Relaxed crystal structures

Pd3AuO4 (Cmmm), relaxed in r2SCAN:
{"group": "Cmmm", "cell": {"a": 6.434, "b": 6.083, "c": 5.37}, "sites": [["Au", "2a", 0, 0, 0], ["Pd", "2b", 0.5, 0, 0], ["Pd", "4f", 0.25, 0.25, 0.5], ["O", "8o", 0.2619, 0, 0.2501]]}

Pd5Au2O8 (Immm), relaxed in r2SCAN:
{"group": "Immm", "cell": {"a": 23.706, "b": 3.067, "c": 5.346}, "sites": [["Pd", "2a", 0, 0, 0], ["Pd", "4e", 0.1297, 0, 0], ["Pd", "4e", 0.4365, 0, 0], ["Au", "4e", 0.3104, 0, 0], ["O", "8m", 0.0645, 0, 0.2501], ["O", "8m", 0.1919, 0, 0.253]]}

Pd5Au2O8 (P-1), relaxed in r2SCAN:
{"group": "P-1", "cell": {"a": 4.303, "b": 6.087, "c": 8.741, "alpha": 100.87, "beta": 75.51, "gamma": 70.11}, "sites": [["Pd", "1h", 0.5, 0.5, 0.5], ["Pd", "2i", 0.2497, 0.2444, 0.2453], ["Pd", "2i", 0.8778, 0.8803, 0.378], ["Au", "2i", 0.6286, 0.6318, 0.1284], ["O", "2i", 0.1862, 0.9364, 0.1885], ["O", "2i", 0.0626, 0.3136, 0.0627], ["O", "2i", 0.4363, 0.1855, 0.4345], ["O", "2i", 0.3142, 0.5643, 0.3141]]}

Pd7Au2O10 (P-1), relaxed in r2SCAN:
{"group": "P-1", "cell": {"a": 4.311, "b": 6.106, "c": 10.225, "alpha": 99.27, "beta": 89.96, "gamma": 69.99}, "sites": [["Pd", "1f", 0.5, 0, 0.5], ["Pd", "2i", 0.3952, 0.1959, 0.1963], ["Pd", "2i", 0.7997, 0.3992, 0.4001], ["Pd", "2i", 0.1041, 0.8052, 0.3024], ["Au", "2i", 0.7051, 0.6062, 0.1029], ["O", "2i", 0.0996, 0.3016, 0.0499], ["O", "2i", 0.3, 0.8992, 0.1517], ["O", "2i", 0.5009, 0.5014, 0.2513], ["O", "2i", 0.6956, 0.0992, 0.3478], ["O", "2i", 0.9011, 0.7016, 0.4508]]}

Pd7Au2O10 (I41), relaxed in r2SCAN:
{"group": "I4_1", "cell": {"a": 9.631, "c": 10.706}, "sites": [["Au", "8b", 0.2944, 0.9, 0], ["Pd", "8b", 0.5978, 0.7977, 0.0014], ["Pd", "8b", 0.9005, 0.7043, 0.002], ["Pd", "8b", 0.1978, 0.602, 0.0033], ["Pd", "4a", 0, 0, 0.5039], ["O", "8b", 0.1482, 0.9495, 0.1277], ["O", "8b", 0.4486, 0.8498, 0.1277], ["O", "8b", 0.75, 0.7524, 0.1265], ["O", "8b", 0.0479, 0.65, 0.1244], ["O", "8b", 0.3478, 0.5502, 0.1273]]}

Pd5Au2O8 (Fdd2), relaxed in r2SCAN:
{"group": "Fdd2", "cell": {"a": 17.214, "b": 8.621, "c": 10.711}, "sites": [["Au", "16b", 0.1227, 0.2472, 0], ["Pd", "16b", 0.2493, 0.4997, -0.0018], ["Pd", "16b", 0.3756, 0.7447, -0.0025], ["Pd", "8a", 0, 0, 0.4961], ["O", "16b", 0.0623, 0.127, 0.1263], ["O", "16b", 0.1869, 0.3734, 0.1222], ["O", "16b", 0.3126, 0.6219, 0.1232], ["O", "16b", 0.437, 0.8759, 0.1222]]}

Pd5Au2O8 (P21/c), relaxed in r2SCAN:
{"group": "P2_1/c", "cell": {"a": 6.859, "b": 8.613, "c": 6.891, "beta": 102.34}, "sites": [["Au", "4e", 0.7549, 0.2457, 0.7502], ["Pd", "4e", 0.245, 0.2482, 0.2433], ["Pd", "2b", 0.5, 0, 0], ["Pd", "2c", 0, 0, 0.5], ["Pd", "2d", 0.5, 0, 0.5], ["O", "4e", 0.7499, 0.126, 0.0014], ["O", "4e", -0.0023, 0.8742, 0.2552], ["O", "4e", 0.501, 0.3749, 0.7504], ["O", "4e", 0.7519, 0.6255, 0.0053]]}

Pd6Au2O9 (P-1), relaxed in r2SCAN:
{"group": "P-1", "cell": {"a": 6.808, "b": 8.147, "c": 8.635, "alpha": 96.77, "beta": 90.22, "gamma": 109.94}, "sites": [["Au", "2i", 0.1067, 0.7824, 0.2192], ["Au", "2i", 0.9354, 0.1068, 0.3888], ["Pd", "2i", 0.2199, 0.5583, 0.4455], ["Pd", "2i", 0.3311, 0.3335, 0.6691], ["Pd", "2i", 0.4372, 0.1104, 0.8909], ["Pd", "2i", 0.3882, 0.2183, 0.2802], ["Pd", "2i", 0.8305, 0.3344, 0.163], ["Pd", "2i", 0.2751, 0.446, 0.0532], ["O", "2i", 0.1086, 0.0298, 0.223], ["O", "2i", 0.2244, 0.8066, 0.4432], ["O", "2i", 0.3342, 0.585, 0.6669], ["O", "2i", 0.4421, 0.3606, 0.891], ["O", "2i", 0.5551, 0.1359, 0.1127], ["O", "2i", 0.6649, 0.9109, 0.3305], ["O", "2i", 0.7798, 0.6941, 0.5551], ["O", "2i", 0.8905, 0.4689, 0.7793], ["O", "2i", 0, 0.2513, 0.0036]]}

Pd5Au2O8 (C2/m), relaxed in r2SCAN:
{"group": "C2/m", "cell": {"a": 12.19, "b": 10.704, "c": 9.647, "beta": 108.45}, "sites": [["Au", "4f", 0.25, 0.25, 0.5], ["Au", "4i", 0.0844, 0, 0.3267], ["Au", "4i", 0.5869, 0, 0.3381], ["Pd", "2b", 0, 0.5, 0], ["Pd", "4i", 0.2469, 0, -0.0034], ["Pd", "4i", 0.3277, 0, 0.329], ["Pd", "4i", 0.8306, 0, 0.3377], ["Pd", "8j", 0.1659, 0.2491, 0.1683], ["Pd", "8j", 0.4167, 0.2509, 0.1703], ["O", "8j", 0.0402, 0.1276, 0.166], ["O", "8j", 0.2893, 0.1251, 0.1638], ["O", "8j", 0.541, 0.1246, 0.1688], ["O", "8j", 0.7926, 0.1248, 0.1695], ["O", "8j", 0.1266, 0.1234, 0.4966], ["O", "8j", 0.372, 0.1234, 0.4958]]}

Pd5Au2O8 (C222), relaxed in r2SCAN:
{"group": "C222", "cell": {"a": 18.309, "b": 10.689, "c": 6.089}, "sites": [["Au", "4e", 0.1637, 0, 0], ["Au", "4f", 0.332, 0, 0.5], ["Au", "4k", 0.25, 0.25, 0.7526], ["Pd", "2b", 0, 0.5, 0], ["Pd", "2c", 0.5, 0, 0.5], ["Pd", "2d", 0, 0, 0.5], ["Pd", "4e", 0.3317, 0, 0], ["Pd", "4f", 0.1659, 0, 0.5], ["Pd", "8l", 0.0854, 0.2484, 0.2477], ["Pd", "8l", 0.0838, 0.2484, 0.7527], ["O", "8l", 0.0826, 0.1263, -0.0004], ["O", "8l", 0.0834, 0.1247, 0.5012], ["O", "8l", 0.2489, 0.1236, -0.0012], ["O", "8l", 0.249, 0.1239, 0.5035], ["O", "8l", 0.4156, 0.1248, -0.0007], ["O", "8l", 0.4166, 0.1255, 0.5012]]}

Pd5Au2O8 (Cc), no spin, relaxed in r2SCAN:
{"group": "Cc", "cell": {"a": 10.713, "b": 17.213, "c": 10.102, "beta": 121.66}, "sites": [["Au", "4a", 0.1206, 0.0623, 0.244], ["Au", "4a", 0.123, 0.3112, 0.246], ["Au", "4a", 0.3756, 0.3139, 0.7567], ["Au", "4a", 0.3793, 0.5627, 0.7579], ["Pd", "4a", -0.0032, 0.6868, 0.002], ["Pd", "4a", -0.0019, 0.4382, 0.0001], ["Pd", "4a", 0.1215, 0.8152, 0.2507], ["Pd", "4a", 0.1236, 0.5643, 0.2511], ["Pd", "4a", 0.2489, 0.1872, 0.5028], ["Pd", "4a", 0.2478, 0.9373, 0.5027], ["Pd", "4a", 0.2473, 0.6877, 0.4995], ["Pd", "4a", 0.2492, 0.4377, 0.4995], ["Pd", "4a", 0.3718, 0.0607, 0.7505], ["Pd", "4a", 0.3738, 0.8097, 0.7521], ["O", "4a", 0.9351, 0.0008, 0.126], ["O", "4a", 0.9348, 0.2498, 0.1277], ["O", "4a", 0.9371, 0.5009, 0.127], ["O", "4a", 0.9362, 0.7519, 0.1265], ["O", "4a", 0.063, 0.1254, 0.3748], ["O", "4a", 0.0596, 0.3754, 0.3741], ["O", "4a", 0.0594, 0.626, 0.3757], ["O", "4a", 0.0634, 0.8761, 0.3784], ["O", "4a", 0.1858, 0.0006, 0.6242], ["O", "4a", 0.1851, 0.2503, 0.6276], ["O", "4a", 0.1882, 0.4998, 0.6282], ["O", "4a", 0.1882, 0.7501, 0.6254], ["O", "4a", 0.3097, 0.1242, 0.8749], ["O", "4a", 0.3092, 0.3759, 0.8769], ["O", "4a", 0.3108, 0.6258, 0.8759], ["O", "4a", 0.3104, 0.8746, 0.8748]]}

Pd6Au2O9 (C2/c), relaxed in r2SCAN:
{"group": "C2/c", "cell": {"a": 11.459, "b": 4.307, "c": 20.744, "beta": 118.94}, "sites": [["Pd", "8f", 0.1632, 0.4915, 0.109], ["Pd", "8f", 0.3329, 0.9955, 0.2222], ["Pd", "8f", 0.4967, 0.5033, 0.3319], ["Au", "8f", 0.6628, 1.0067, 0.4429], ["O", "8f", 0.1662, 0.2503, 0.027], ["O", "8f", 0.0012, 0.2468, 0.0849], ["O", "8f", 0.3332, 0.7499, 0.1388], ["O", "8f", 0.1665, 0.7412, 0.1938], ["O", "4e", 0, 0.7471, 0.25]]}

Pd5Au2O8 (P21/c), relaxed in PBEsol:
{"group": "P2_1/c", "cell": {"a": 6.822, "b": 8.556, "c": 6.848, "beta": 102.18}, "sites": [["Au", "4e", 0.7557, 0.2449, 0.7515], ["Pd", "4e", 0.247, 0.2501, 0.2459], ["Pd", "2b", 0.5, 0, 0], ["Pd", "2c", 0, 0, 0.5], ["Pd", "2d", 0.5, 0, 0.5], ["O", "4e", 0.7512, 0.124, 0.0032], ["O", "4e", 0.9958, 0.8763, 0.2531], ["O", "4e", 0.5007, 0.3745, 0.7506], ["O", "4e", 0.7514, 0.6256, 0.0042]]}

Pd5Au2O8 (P41212), relaxed in PBEsol:
{"group": "P4_12_12", "cell": {"a": 8.556, "c": 10.647}, "sites": [["Au", "4a", 0.1205, 0.1205, 0], ["Au", "4a", 0.6312, 0.6312, 0], ["Pd", "4a", 0.3784, 0.3784, 0], ["Pd", "8b", 0.8769, 0.3735, 0.0007], ["Pd", "8b", 0.1243, 0.6271, -0.0008], ["O", "8b", -0.0051, 0, 0.1267], ["O", "8b", 0.2507, 0.2524, 0.1247], ["O", "8b", 0.7519, 0.7532, 0.1276], ["O", "8b", -0.0009, 0.5, 0.125]]}

Pd19Pt2Au6O30 (Immm), relaxed in r2SCAN:
{"group": "Immm", "cell": {"a": 29.838, "b": 9.214, "c": 5.345}, "sites": [["Pd", "2a", 0, 0, 0], ["Pt", "4g", 0, 0.3326, 0], ["Pd", "4e", 0.1018, 0, 0], ["Pd", "8n", 0.1016, 0.3333, 0], ["Au", "4e", 0.2021, 0, 0], ["Au", "8n", 0.2021, 0.3334, 0], ["Pd", "4e", 0.4482, 0, 0], ["Pd", "8n", 0.4483, 0.3329, 0], ["Pd", "4e", 0.3453, 0, 0], ["Pd", "8n", 0.3454, 0.3334, 0], ["O", "8l", 0, 0.1672, 0.2481], ["O", "4j", 0.5, 0, 0.2539], ["O", "16o", 0.1028, 0.1666, 0.2499], ["O", "8m", 0.3971, 0, 0.25], ["O", "16o", 0.2039, 0.1667, 0.2467], ["O", "8m", 0.296, 0, 0.2533]]}

Pd19Pt2Au6O30 (C2/m), relaxed in r2SCAN:
{"group": "I2/m", "cell": {"a": 29.886, "b": 5.362, "c": 9.202, "beta": 90.02}, "sites": [["Pd", "2a", 0, 0, 0], ["Pd", "4i", -0.0004, 0, 0.3334], ["Pd", "4i", 0.102, 0, -0.001], ["Pd", "4i", 0.101, 0, 0.3349], ["Pd", "4i", 0.1014, 0, 0.6673], ["Pt", "4i", 0.2003, 0, -0.0001], ["Au", "4i", 0.2018, 0, 0.335], ["Au", "4i", 0.2015, 0, 0.6689], ["Pd", "4i", 0.0501, 0.5, 0.1671], ["Pd", "4i", 0.0513, 0.5, 0.5002], ["Pd", "4i", 0.0521, 0.5, 0.8333], ["Au", "4i", 0.155, 0.5, 0.1676], ["Pd", "4i", 0.1541, 0.5, 0.5015], ["Pd", "4i", 0.1552, 0.5, 0.8327], ["O", "8j", -0.0008, 0.2495, 0.1667], ["O", "4h", 0, 0.2498, 0.5], ["O", "8j", 0.1014, 0.2497, 0.1672], ["O", "8j", 0.1023, 0.25, 0.5006], ["O", "8j", 0.1027, 0.2502, 0.8333], ["O", "8j", 0.2047, 0.2426, 0.166], ["O", "8j", 0.2031, 0.2462, 0.5009], ["O", "8j", 0.2038, 0.2437, 0.8355]]}

Pd19Pt2Au6O30 (Cmmm), relaxed in r2SCAN:
{"group": "Cmmm", "cell": {"a": 30.616, "b": 9.209, "c": 5.346}, "sites": [["Pd", "2a", 0, 0, 0], ["Pd", "4i", 0, 0.3332, 0], ["Pd", "4g", 0.0991, 0, 0], ["Pd", "8p", 0.0993, 0.3328, 0], ["Au", "4g", 0.1963, 0, 0], ["Au", "8p", 0.1963, 0.3329, 0], ["Pd", "4h", 0.45, 0, 0.5], ["Pd", "8q", 0.4499, 0.3333, 0.5], ["Pt", "4h", 0.3493, 0, 0.5], ["Pd", "8q", 0.3494, 0.3326, 0.5], ["O", "8n", 0, 0.1667, 0.2499], ["O", "4l", 0, 0.5, 0.2501], ["O", "16r", 0.1, 0.1664, 0.2498], ["O", "8o", 0.3996, 0, 0.2513], ["O", "16r", 0.1986, 0.1663, 0.2462], ["O", "8o", 0.3015, 0, 0.2481]]}
